Relaxed surfaces of Sr4SnAs4 (P-43n)

Miller indices refer to the conventional cell with roughly a = 12.9 Å. A slab's termination, or an adsorbate's site, needn't be the most stable one. Unless it was free, the lattice is the bulk crystal's, which may come from another functional.

A (100) slab (32 As, 8 Sn and 32 Sr atoms), relaxed in r2SCAN+rVV10 with the first 34 atoms held:
72
Lattice="13.0119 0 0 0 13.0119 0 0 0 27.0538" pbc="T T F"
As 11.405 1.841 11.065
As 8 5.011 11.089
As 5.011 8 11.089
As 1.607 11.171 11.065
As 1.471 4.665 11.201
As 11.541 8.347 11.201
Sr 11.121 5.255 11.34
Sr 1.891 7.757 11.34
As 4.899 1.471 11.435
As 8.113 11.541 11.435
Sr 1.745 1.251 11.486
Sr 4.611 4.611 11.49
Sr 8.401 8.401 11.49
Sr 11.267 11.761 11.486
Sn 6.506 0 12.848
Sr 11.117 1.895 14.206
Sr 7.757 4.761 14.21
Sr 5.255 8.251 14.21
Sr 1.895 11.117 14.206
As 7.977 1.607 14.26
As 5.035 11.405 14.26
Sr 1.251 4.615 14.356
Sr 11.761 8.397 14.356
As 11.171 5.035 14.494
As 1.841 7.977 14.494
As 1.495 1.495 14.606
As 4.665 4.899 14.63
As 8.347 8.113 14.63
As 11.517 11.517 14.606
Sr 4.615 1.745 14.85
Sr 8.397 11.267 14.85
Sn 0 0 16.101
Sn 3.253 6.506 16.101
Sn 9.759 6.506 16.101
Sr 11.184 1.24 7.81
As 8.118 1.434 7.809
Sr 8.352 4.494 7.785
Sr 4.66 8.518 7.785
As 4.894 11.578 7.809
Sr 1.828 11.771 7.81
As 11.543 4.684 7.99
Sr 1.916 5.215 7.965
Sr 11.096 7.797 7.965
As 1.469 8.328 7.99
As 1.618 1.865 8.102
As 5.03 4.999 8.055
As 7.982 8.013 8.055
As 11.394 11.147 8.102
Sr 4.986 1.679 8.251
Sr 8.026 11.333 8.251
Sn 13.007 3.242 9.585
Sn 6.506 6.506 9.571
Sn 0.004 9.77 9.585
Sr 8.26 1.888 10.853
Sr 4.752 11.124 10.853
Sr 8.362 1.722 17.287
Sr 4.65 11.29 17.287
As 11.529 1.478 17.642
As 8.349 4.93 17.615
As 4.663 8.082 17.615
As 1.483 11.534 17.642
Sr 11.756 4.614 17.734
As 1.846 5.013 17.707
As 11.166 7.999 17.707
Sr 1.256 8.398 17.734
Sr 1.974 1.831 17.932
Sr 5.257 4.706 17.896
Sr 7.755 8.306 17.896
Sr 11.038 11.181 17.932
As 5.145 1.496 18.045
As 7.867 11.516 18.045
Sn 6.506 0 19.761

A (110) slab (64 As, 16 Sn and 64 Sr atoms), relaxed in r2SCAN+rVV10 with the first 90 atoms held:
144
Lattice="13.0119 0 0 0 18.4016 0 0 0 33.8016" pbc="T T F"
Sr 11.121 2.118 11.951
Sr 4.615 7.083 11.951
As 7.977 11.638 12.135
As 1.471 15.964 12.135
Sn 6.506 0 12.3
As 8 2.114 12.3
Sr 4.611 2.68 12.3
Sr 11.117 6.521 12.3
As 1.495 7.087 12.3
Sn 0 9.201 12.3
As 1.495 11.314 12.3
Sr 11.117 11.881 12.3
Sr 4.611 15.722 12.3
As 8 16.288 12.3
As 1.471 2.438 12.466
As 7.977 6.763 12.466
Sr 4.615 11.319 12.65
Sr 11.121 16.284 12.65
Sr 1.251 13.698 14.33
Sr 7.757 13.904 14.33
As 5.011 0 14.414
As 11.517 9.201 14.414
Sr 8.397 9.55 14.418
Sr 1.891 18.052 14.418
Sn 0 2.3 14.601
As 11.405 4.339 14.559
As 4.899 4.862 14.559
Sn 6.506 6.901 14.601
As 11.541 0.166 14.738
Sr 8.251 4.148 14.68
Sr 1.745 5.053 14.68
As 5.035 9.035 14.738
As 4.665 13.705 14.725
As 11.171 13.897 14.725
Sr 8.401 0 14.98
Sr 1.895 9.201 14.98
Sr 4.761 2.379 16.448
Sr 11.267 6.822 16.448
As 1.607 2.259 16.639
As 8.113 6.942 16.639
Sr 11.761 11.231 16.798
As 8.347 11.625 16.805
As 1.841 15.977 16.805
Sr 5.255 16.372 16.798
Sn 3.253 13.801 16.901
Sn 9.759 13.801 16.901
Sr 5.255 11.231 17.004
As 1.841 11.625 16.997
As 8.347 15.977 16.997
Sr 11.761 16.372 17.004
As 8.113 2.259 17.162
As 1.607 6.942 17.162
Sr 11.267 2.379 17.353
Sr 4.761 6.822 17.353
Sr 1.895 0 18.821
Sr 8.401 9.201 18.821
As 5.035 0.166 19.064
Sr 1.745 4.148 19.122
Sr 8.251 5.053 19.122
As 11.541 9.035 19.064
As 11.171 13.705 19.077
As 4.665 13.897 19.077
Sn 6.506 2.3 19.201
As 4.899 4.339 19.242
As 11.405 4.862 19.242
Sn 0 6.901 19.201
As 11.517 0 19.388
As 5.011 9.201 19.388
Sr 1.891 9.55 19.383
Sr 8.397 18.052 19.383
Sr 7.757 13.698 19.471
Sr 1.251 13.904 19.471
Sr 11.121 11.319 21.152
Sr 4.615 16.284 21.152
As 7.977 2.438 21.336
As 1.471 6.763 21.336
Sn 0 0 21.501
As 1.495 2.114 21.501
Sr 11.117 2.68 21.501
Sr 4.611 6.521 21.501
As 8 7.087 21.501
Sn 6.506 9.201 21.501
As 8 11.314 21.501
Sr 4.611 11.881 21.501
Sr 11.117 15.722 21.501
As 1.495 16.288 21.501
As 1.471 11.638 21.667
As 7.977 15.964 21.667
Sr 4.615 2.118 21.851
Sr 11.121 7.083 21.851
As 7.95 4.878 7.346
As 8.016 11.539 7.879
As 1.547 15.948 7.92
Sr 5.734 2.642 7.96
Sr 10.378 6.569 8.06
Sn 9.543 3.048 8.195
Sr 4.428 15.989 8.226
Sr 10.898 11.704 8.283
As 2.954 3.12 8.669
Sn 5.98 11.501 9.342
Sn 12.78 16.147 9.698
Sr 8.617 18.393 9.84
As 5.259 0.031 9.949
As 4.468 4.635 9.918
As 11.595 9.107 9.933
Sr 1.995 9.183 9.857
As 4.986 9.272 9.93
As 10.965 4.481 9.987
As 11.617 18.349 9.96
Sr 1.879 0.334 10.068
As 4.823 13.642 10.068
As 11.34 13.997 10.123
Sr 1.679 13.622 10.159
Sr 8.138 13.939 10.202
Sr 1.117 4.634 10.366
Sr 8.177 9.241 10.368
Sr 7.603 4.599 10.497
Sr 1.097 4.599 23.304
Sr 7.623 4.634 23.435
Sr 1.671 9.241 23.433
Sr 8.185 13.622 23.643
Sr 1.632 13.939 23.6
Sr 8.385 0.334 23.733
As 11.329 13.642 23.734
As 4.834 13.997 23.679
As 4.459 4.481 23.814
As 5.111 18.349 23.842
As 11.765 0.031 23.852
As 10.974 4.635 23.883
As 5.089 9.107 23.869
Sr 8.501 9.183 23.945
As 11.492 9.272 23.872
Sr 2.111 18.393 23.961
Sn 6.274 16.147 24.103
Sn 12.486 11.501 24.46
As 9.46 3.12 25.133
Sr 4.392 11.704 25.518
Sn 3.038 3.048 25.606
Sr 10.934 15.989 25.576
Sr 3.872 6.569 25.741
Sr 12.24 2.642 25.841
As 1.51 11.539 25.922
As 8.053 15.948 25.881
As 1.444 4.878 26.455

A (210) slab (64 As, 16 Sn and 64 Sr atoms), relaxed in r2SCAN+rVV10 with the first 55 atoms held:
144
Lattice="13.0119 0 0 0 29.0955 0 0 0 26.7652" pbc="T T F"
As 11.405 0.492 11.215
As 7.977 8.184 11.223
As 1.841 22.461 11.206
Sr 8.251 0.273 11.269
As 1.495 7.824 11.278
Sr 5.255 22.838 11.325
As 4.899 0.989 11.381
As 8.347 22.401 11.389
Sr 11.117 8.361 11.457
As 5.011 15.216 11.514
Sr 11.761 22.773 11.52
Sr 1.745 1.132 11.555
Sr 4.615 7.718 11.611
Sr 1.891 15.549 11.62
Sn 6.506 2.91 12.064
Sr 4.761 27.131 12.387
As 1.607 26.957 12.53
As 11.517 5.151 12.615
As 1.471 12.288 12.591
As 11.171 19.588 12.643
Sr 8.397 5.481 12.729
Sr 4.611 12.006 12.672
As 4.665 19.77 12.704
As 5.035 4.891 12.87
As 8 12.543 12.851
Sr 7.757 19.456 13.016
As 8.113 26.791 13.027
Sr 1.251 19.652 13.081
Sr 1.895 4.972 13.152
Sr 11.121 12.428 13.181
Sr 11.267 26.845 13.246
Sn 6.506 14.548 13.519
Sr 11.267 2.25 13.792
Sr 11.121 16.668 13.857
Sr 1.895 24.124 13.886
As 8.113 2.304 14.011
Sr 1.251 9.444 13.957
Sr 7.757 9.64 14.023
As 8 16.553 14.187
As 5.035 24.204 14.168
As 4.665 9.326 14.334
Sr 8.397 23.615 14.309
As 11.171 9.508 14.395
As 1.471 16.808 14.447
Sr 4.611 17.09 14.366
As 11.517 23.945 14.424
As 1.607 2.139 14.508
Sr 4.761 1.964 14.651
Sn 6.506 26.186 14.974
Sr 1.891 13.546 15.418
Sr 4.615 21.378 15.427
Sr 11.761 6.323 15.518
As 5.011 13.879 15.524
Sr 1.745 27.964 15.483
Sr 11.117 20.734 15.581
Sn 6.647 25.712 7.521
Sr 10.881 13.596 8.225
Sr 11.032 27.932 8.197
Sr 1.886 6.474 8.265
As 7.952 27.826 8.31
As 4.994 6.618 8.449
As 7.84 13.748 8.366
Sr 1.149 20.913 8.399
Sr 7.654 21.087 8.385
As 11.558 6.344 8.541
As 4.579 20.963 8.501
As 11.1 21.03 8.526
As 1.478 28.25 8.54
As 1.475 13.674 8.577
Sr 8.333 6.245 8.829
Sn 6.262 8.83 8.82
Sr 4.738 28.458 8.751
Sr 4.794 13.465 8.857
Sr 2.033 25.205 9.66
As 5.131 25.542 9.693
Sr 11.168 3.297 9.831
Sr 4.619 3.941 9.756
Sr 1.643 10.551 9.771
Sr 11.77 17.963 9.819
Sr 5.226 17.944 9.943
As 8.293 18.363 9.867
As 7.96 3.41 9.98
As 1.523 3.825 9.957
As 4.754 10.595 9.967
As 11.393 11.132 10.048
As 1.829 18.298 10.018
Sr 8.156 11.223 10.087
As 11.582 25.553 10.067
Sr 8.457 25.344 10.381
Sn 12.968 5.817 10.623
Sn 0 13.123 10.59
Sn 3.29 20.369 10.629
Sn 9.789 20.354 10.615
Sn 0.064 27.627 10.588
Sr 8.352 15.374 10.912
As 11.503 15.179 11.132
As 8.301 6.76 15.672
As 4.855 28.096 15.685
Sr 5.288 6.157 15.791
As 1.486 21.275 15.833
Sr 8.108 28.86 15.803
As 1.853 6.504 15.905
As 11.504 13.907 15.908
As 7.882 20.909 15.931
As 11.282 28.684 15.933
Sr 8.35 13.729 16.129
Sn 3.294 8.644 16.392
Sn 9.793 8.771 16.428
Sn 13.007 15.967 16.445
Sn 12.952 23.29 16.431
Sn 0.038 1.488 16.485
Sr 8.512 3.895 16.642
As 11.615 3.605 17.022
As 1.853 10.735 17.026
Sr 5.199 11.132 17.04
Sr 8.139 17.86 16.966
As 11.383 17.959 16.989
As 4.735 18.492 17.09
As 1.506 25.289 17.087
As 7.956 25.717 17.074
As 8.286 10.762 17.178
Sr 11.8 11.131 17.232
Sr 11.166 25.814 17.221
Sr 1.63 18.531 17.29
Sr 4.598 25.132 17.257
Sr 2.154 3.766 17.427
As 5.542 3.243 17.493
Sr 4.787 15.615 18.188
Sn 6.221 20.272 18.238
Sr 8.307 22.884 18.255
Sr 4.484 0.491 18.402
As 7.301 1.658 18.356
As 4.573 7.999 18.524
As 11.096 8.065 18.513
As 1.465 15.399 18.459
As 11.528 22.786 18.513
As 1.376 0.839 18.56
Sr 10.664 1.255 18.629
Sr 1.148 8.124 18.642
Sr 7.656 8.091 18.648
As 4.972 22.492 18.641
As 7.835 15.345 18.686
Sr 10.877 15.493 18.811
Sr 1.858 22.634 18.798

A (111) slab (64 As, 16 Sn and 64 Sr atoms), relaxed in r2SCAN+rVV10 with the first 57 atoms held:
144
Lattice="18.4016 0 0 9.2008 15.9363 0 0 0 30.2661" pbc="T T F"
Sr 18.402 10.624 11.917
Sn 0 0 12.391
As 6.763 1.296 13.105
As 13.897 5.209 13.105
As 6.942 9.431 13.105
As 2.114 1.22 13.254
As 16.288 1.22 13.254
As 18.567 5.519 13.308
As 13.897 13.034 13.308
As 22.74 13.32 13.308
As 9.201 13.496 13.254
As 11.638 1.105 13.376
As 4.339 5.305 13.376
As 11.625 9.527 13.376
As 20.661 9.129 13.533
As 15.977 9.416 13.533
As 18.567 13.328 13.533
As 9.201 5.312 13.559
Sn 20.702 6.64 14.27
Sn 13.801 10.624 14.27
Sn 20.702 14.608 14.27
Sr 16.284 3.97 14.771
Sr 25.223 12.117 14.771
Sr 13.698 15.785 14.771
Sr 6.521 3.765 15.054
Sr 11.881 3.765 15.054
Sr 9.201 8.406 15.054
Sr 8.851 0.321 15.212
Sr 13.698 7.505 15.212
Sr 5.053 8.11 15.212
Sr 14.254 0.051 15.341
Sr 2.118 3.567 15.341
Sr 11.231 12.319 15.341
Sr 18.052 8.079 15.51
Sr 20.781 11.594 15.51
Sr 16.372 12.2 15.51
Sr 0 0 15.673
Sn 9.201 5.312 16.148
As 20.839 6.608 16.862
As 13.705 10.521 16.862
As 20.661 14.743 16.862
As 9.201 2.872 17.01
As 7.087 6.532 17.01
As 11.314 6.532 17.01
As 4.504 2.409 17.065
As 14.063 2.696 17.065
As 15.964 6.417 17.132
As 23.264 10.617 17.132
As 9.035 10.831 17.065
As 15.977 14.839 17.132
As 18.236 2.704 17.289
As 18.402 10.624 17.315
As 25.343 14.441 17.289
As 11.625 14.728 17.289
Sn 4.6 0 18.026
Sn 16.101 3.984 18.026
Sn 6.901 11.952 18.026
Sr 18.051 5.748 8.223
Sr 22.8 12.759 8.223
Sr 14.354 13.366 8.223
Sr 16.043 1.291 8.316
Sr 2.297 1.397 8.316
Sr 11.387 1.372 8.299
Sr 4.696 5.389 8.299
Sr 11.52 9.175 8.299
Sr 9.262 13.248 8.316
Sn 18.402 10.624 8.562
Sr 9.201 5.312 8.669
As 20.516 4.214 9.235
As 11.793 11.998 9.235
As 22.896 15.661 9.235
As 4.69 0.107 9.608
As 8.999 0.194 9.59
As 15.964 4.008 9.608
As 13.734 7.697 9.59
As 4.869 8.045 9.59
As 6.948 11.821 9.608
As 0 0 9.72
As 18.291 8.261 9.704
As 20.503 11.71 9.704
As 16.41 11.901 9.704
As 11.554 3.918 9.841
As 6.817 3.972 9.841
As 9.232 8.047 9.841
Sn 6.865 1.396 10.238
Sn 13.76 5.248 10.238
Sn 6.977 9.293 10.238
Sr 20.734 6.965 11.045
Sr 14.067 10.434 11.045
Sr 20.405 14.473 11.045
Sr 18.437 3.144 11.399
Sr 11.906 14.333 11.399
Sr 24.862 14.395 11.399
Sr 13.856 2.204 11.566
Sr 4.181 2.835 11.566
Sr 9.565 10.898 11.566
Sr 16.227 6.986 11.673
Sr 22.64 10.561 11.673
Sr 16.338 14.326 11.673
Sr 9.422 2.666 11.903
Sr 6.799 6.443 11.903
Sr 11.382 6.826 11.903
Sr 11.555 1.485 18.393
Sr 4.71 5.187 18.393
Sr 11.338 9.264 18.393
Sr 20.813 9.17 18.723
Sr 15.937 9.263 18.723
Sr 18.455 13.44 18.723
Sr 18.764 5.663 19.007
Sr 13.924 12.791 19.007
Sr 22.517 13.418 19.007
Sr 7.158 1.767 19.162
Sr 13.292 5.315 19.162
Sr 7.153 8.854 19.162
Sr 15.984 1.001 19.273
Sr 2.076 1.593 19.273
Sr 9.542 13.342 19.273
Sr 9.201 5.312 19.713
As 9.485 0.093 20.492
As 4.539 7.675 20.492
As 13.578 8.168 20.492
As 16.043 4.124 20.626
Sn 18.402 10.624 20.551
As 25.211 11.832 20.626
As 13.951 15.917 20.626
As 18.401 8.104 20.786
As 16.219 11.885 20.786
As 20.584 11.884 20.786
As 11.476 3.57 20.953
As 6.554 4.213 20.953
As 20.656 4.166 21.008
As 9.572 8.154 20.953
As 11.682 11.901 21.008
As 22.867 15.805 21.008
As 0 0 21.23
Sn 11.545 1.151 21.605
Sn 4.425 5.363 21.605
Sn 11.633 9.423 21.605
Sr 15.891 6.936 21.888
Sr 22.852 10.294 21.888
Sr 16.463 14.643 21.888
Sr 18.274 2.852 22.186
Sr 25.196 14.4 22.186
Sr 11.734 14.62 22.186

A (100) slab with Sn beyond the crystal's formula (32 As, 9 Sn and 32 Sr atoms), relaxed in r2SCAN+rVV10:
73
Lattice="13.0119 0 0 0 13.0119 0 0 0 28.4119" pbc="T T F"
Sn 6.506 0 7.298
As 7.856 1.496 9.017
As 5.156 11.516 9.017
Sr 11.021 1.838 9.113
Sr 1.991 11.174 9.113
Sr 7.741 4.699 9.154
Sr 5.271 8.313 9.154
Sr 1.255 4.622 9.329
As 11.159 5.009 9.348
As 1.853 8.003 9.348
Sr 11.757 8.389 9.329
As 1.485 1.49 9.393
As 4.664 4.929 9.444
As 8.348 8.083 9.444
As 11.527 11.522 9.393
Sr 4.644 1.722 9.779
Sr 8.368 11.289 9.779
Sn 0 0 10.908
Sn 3.271 6.523 10.947
Sn 9.741 6.489 10.947
Sr 8.371 1.75 12.203
Sr 4.64 11.262 12.203
As 11.485 1.476 12.414
As 8.324 4.887 12.435
As 4.688 8.125 12.435
As 1.527 11.536 12.414
As 1.841 5.037 12.558
As 11.171 7.975 12.558
Sr 11.747 4.615 12.696
Sr 1.265 8.397 12.696
As 5.025 1.616 12.822
Sr 1.876 1.883 12.835
Sr 11.136 11.129 12.835
As 7.987 11.396 12.822
Sr 5.234 4.774 12.859
Sr 7.778 8.238 12.859
Sn 6.506 0 14.206
Sr 11.28 1.272 15.553
As 8.122 1.481 15.59
Sr 8.389 4.63 15.577
Sr 4.623 8.382 15.577
As 4.89 11.531 15.59
Sr 1.732 11.74 15.553
Sr 1.891 5.241 15.716
Sr 11.121 7.771 15.716
As 11.543 4.665 15.854
As 1.469 8.347 15.854
As 1.619 1.818 15.977
As 5.03 4.979 15.998
As 7.982 8.033 15.998
As 11.393 11.194 15.977
Sr 4.756 1.866 16.209
Sr 8.256 11.146 16.209
Sn 0.017 3.235 17.465
Sn 6.506 6.506 17.504
Sn 12.995 9.777 17.465
Sr 8.228 1.862 18.633
Sr 4.784 11.15 18.633
As 11.435 1.842 18.968
As 7.996 5.021 19.019
As 5.016 7.991 19.019
As 1.577 11.17 18.968
As 1.497 4.653 19.064
Sr 11.128 5.251 19.082
Sr 1.884 7.761 19.082
As 11.515 8.359 19.064
Sr 1.807 1.235 19.258
Sr 4.668 4.515 19.299
Sr 8.344 8.497 19.299
Sr 11.205 11.777 19.258
As 5.01 1.35 19.395
As 8.002 11.662 19.395
Sn 6.506 0 21.114

A (100) slab with As2Sn3Sr4 beyond the crystal's formula (94 As, 26 Sn and 96 Sr atoms, net moment 1.9 μB), relaxed in r2SCAN+rVV10:
216
Lattice="13.0119 0 0 0 26.0238 0 0 0 34.9178" pbc="T T F"
Sn 13 6.514 7.3
Sn 13.007 19.501 7.263
As 1.493 5.167 9.028
As 11.509 7.86 9.033
Sr 1.804 2.022 9.089
Sr 11.171 11.019 9.12
Sr 1.782 15.02 9.118
Sr 4.661 18.033 9.114
As 1.591 18.196 9.09
As 11.529 20.912 9.138
Sr 11.135 24.037 9.095
Sr 4.691 5.285 9.157
Sr 8.318 7.741 9.155
Sr 8.39 1.243 9.31
As 4.993 1.962 9.302
As 7.999 11.183 9.349
Sr 4.61 11.755 9.332
Sr 8.39 14.283 9.321
Sr 8.545 20.771 9.259
As 7.879 24.105 9.284
As 1.55 24.534 9.345
As 11.529 1.459 9.378
As 4.929 8.361 9.448
As 1.485 11.527 9.403
As 11.511 14.494 9.404
As 4.995 14.868 9.389
As 8.031 17.712 9.419
Sr 4.684 25.004 9.442
As 8.105 4.663 9.456
Sr 11.363 17.705 9.693
Sr 11.303 4.643 9.784
Sr 1.711 8.362 9.783
Sr 1.463 21.338 9.764
Sn 6.281 22.504 10.719
Sn 6.528 9.754 10.944
Sn 13.008 13.007 10.921
Sn 0.028 25.988 10.878
Sn 6.498 3.28 10.95
Sn 6.518 16.291 10.989
Sr 1.741 4.636 12.211
Sr 11.277 8.359 12.213
Sr 1.765 17.663 12.189
Sr 11.234 21.395 12.251
As 1.471 1.516 12.402
As 4.885 4.686 12.438
As 8.135 8.331 12.425
As 11.54 11.474 12.425
As 1.466 14.54 12.432
As 4.899 17.781 12.392
As 8.065 21.372 12.413
As 11.503 24.505 12.378
As 7.938 1.776 12.527
As 5.03 24.138 12.494
As 5.044 11.18 12.564
As 7.982 14.858 12.571
Sr 8.272 24.626 12.555
Sr 4.603 1.278 12.723
Sr 8.413 11.749 12.693
Sr 4.594 14.273 12.69
Sr 11.1 1.818 12.81
As 11.401 5.003 12.833
Sr 8.247 5.24 12.847
Sr 4.776 7.776 12.844
As 1.614 7.977 12.831
Sr 1.888 11.13 12.838
Sr 11.137 14.916 12.817
As 11.419 18.048 12.796
Sr 8.269 18.296 12.834
As 1.659 21.014 12.83
Sr 1.901 24.149 12.833
Sr 4.824 20.843 13.041
Sn -0.001 6.494 14.232
Sn 0.024 19.517 14.201
Sr 11.749 24.292 15.517
Sr 1.254 1.735 15.551
Sr 4.614 4.612 15.572
As 1.478 4.889 15.625
As 11.539 8.11 15.622
Sr 8.4 8.397 15.564
Sr 11.757 11.267 15.556
Sr 1.247 14.765 15.559
Sr 4.605 17.621 15.562
As 1.473 17.918 15.633
As 11.552 21.127 15.602
Sr 8.406 21.425 15.557
Sr 7.761 1.865 15.684
Sr 5.254 11.13 15.715
Sr 7.76 14.899 15.717
Sr 5.255 24.171 15.697
As 8.355 24.562 15.808
As 4.662 1.466 15.868
As 8.349 11.544 15.859
As 4.663 14.492 15.853
As 7.985 18.026 15.949
As 11.178 1.595 15.969
As 7.997 5 15.965
As 5.016 8.005 15.967
As 1.836 11.415 15.981
As 11.167 14.62 15.972
As 1.836 24.428 15.983
As 4.98 21.05 16.056
Sr 11.114 4.736 16.207
Sr 1.897 8.257 16.211
Sr 11.12 17.778 16.195
Sr 1.863 21.287 16.231
Sn 9.767 26.016 17.44
Sn 6.506 6.503 17.459
Sn 3.243 13.017 17.457
Sn 9.769 13.017 17.461
Sn 6.506 19.513 17.459
Sn 3.245 26.016 17.478
Sr 1.898 4.736 18.711
Sr 11.115 8.257 18.707
Sr 1.892 17.778 18.723
Sr 11.149 21.287 18.687
As 1.834 1.595 18.949
As 11.176 11.415 18.937
As 1.845 14.62 18.946
As 8.032 21.05 18.862
As 11.176 24.428 18.935
As 8.349 1.466 19.05
As 5.015 5 18.953
As 7.996 8.005 18.951
As 5.027 18.026 18.969
As 4.663 11.544 19.059
As 8.349 14.492 19.065
As 4.657 24.562 19.11
Sr 5.251 1.865 19.234
Sr 7.757 11.13 19.203
Sr 5.252 14.899 19.201
Sr 7.757 24.171 19.22
Sr 8.398 4.612 19.346
As 11.534 4.889 19.292
As 1.473 8.11 19.296
As 11.539 17.918 19.285
As 1.46 21.127 19.316
Sr 11.758 1.735 19.367
Sr 4.612 8.397 19.354
Sr 1.255 11.267 19.362
Sr 11.765 14.765 19.359
Sr 8.407 17.621 19.356
Sr 4.606 21.425 19.361
Sr 1.263 24.292 19.401
Sn 0.001 6.494 20.686
Sn 12.988 19.517 20.717
Sr 8.188 20.843 21.877
Sr 1.912 1.818 22.108
As 1.611 5.003 22.085
Sr 4.764 5.24 22.07
Sr 8.236 7.776 22.074
As 11.398 7.977 22.087
Sr 11.124 11.13 22.08
Sr 1.875 14.916 22.101
As 1.593 18.048 22.121
Sr 4.742 18.296 22.084
As 11.352 21.014 22.088
Sr 11.111 24.149 22.085
Sr 8.409 1.278 22.195
Sr 4.599 11.749 22.225
Sr 8.418 14.273 22.228
As 5.03 14.858 22.347
As 5.074 1.776 22.391
As 7.968 11.18 22.354
As 7.982 24.138 22.424
Sr 4.74 24.626 22.363
As 11.54 1.516 22.516
As 8.127 4.686 22.479
As 4.877 8.331 22.493
As 1.472 11.474 22.493
As 11.546 14.54 22.486
As 8.113 17.781 22.526
As 4.947 21.372 22.505
As 1.509 24.505 22.54
Sr 11.271 4.636 22.707
Sr 1.735 8.359 22.705
Sr 11.247 17.663 22.728
Sr 1.778 21.395 22.667
Sn 6.494 16.291 23.929
Sn 6.514 3.28 23.967
Sn 6.484 9.754 23.974
Sn 0.004 13.007 23.997
Sn 12.984 25.988 24.039
Sn 6.731 22.504 24.199
Sr 1.709 4.643 25.134
Sr 11.301 8.362 25.135
Sr 1.649 17.705 25.225
Sr 11.548 21.338 25.154
As 1.483 1.459 25.539
As 4.907 4.663 25.462
As 8.083 8.361 25.47
As 11.527 11.527 25.515
As 1.5 14.494 25.514
As 8.017 14.868 25.528
As 4.981 17.712 25.498
Sr 8.328 25.004 25.476
Sr 4.622 1.243 25.608
As 8.019 1.962 25.616
As 5.013 11.183 25.569
Sr 8.402 11.755 25.585
Sr 4.622 14.283 25.597
As 5.133 24.105 25.634
As 11.462 24.534 25.573
Sr 4.467 20.771 25.659
Sr 11.208 2.022 25.829
Sr 8.321 5.285 25.761
Sr 4.693 7.741 25.763
Sr 1.841 11.019 25.798
Sr 11.23 15.02 25.8
Sr 8.351 18.033 25.803
As 11.421 18.196 25.827
As 1.483 20.912 25.78
Sr 1.877 24.037 25.823
As 11.519 5.167 25.89
As 1.503 7.86 25.885
Sn 0.012 6.514 27.618
Sn 0.005 19.501 27.655
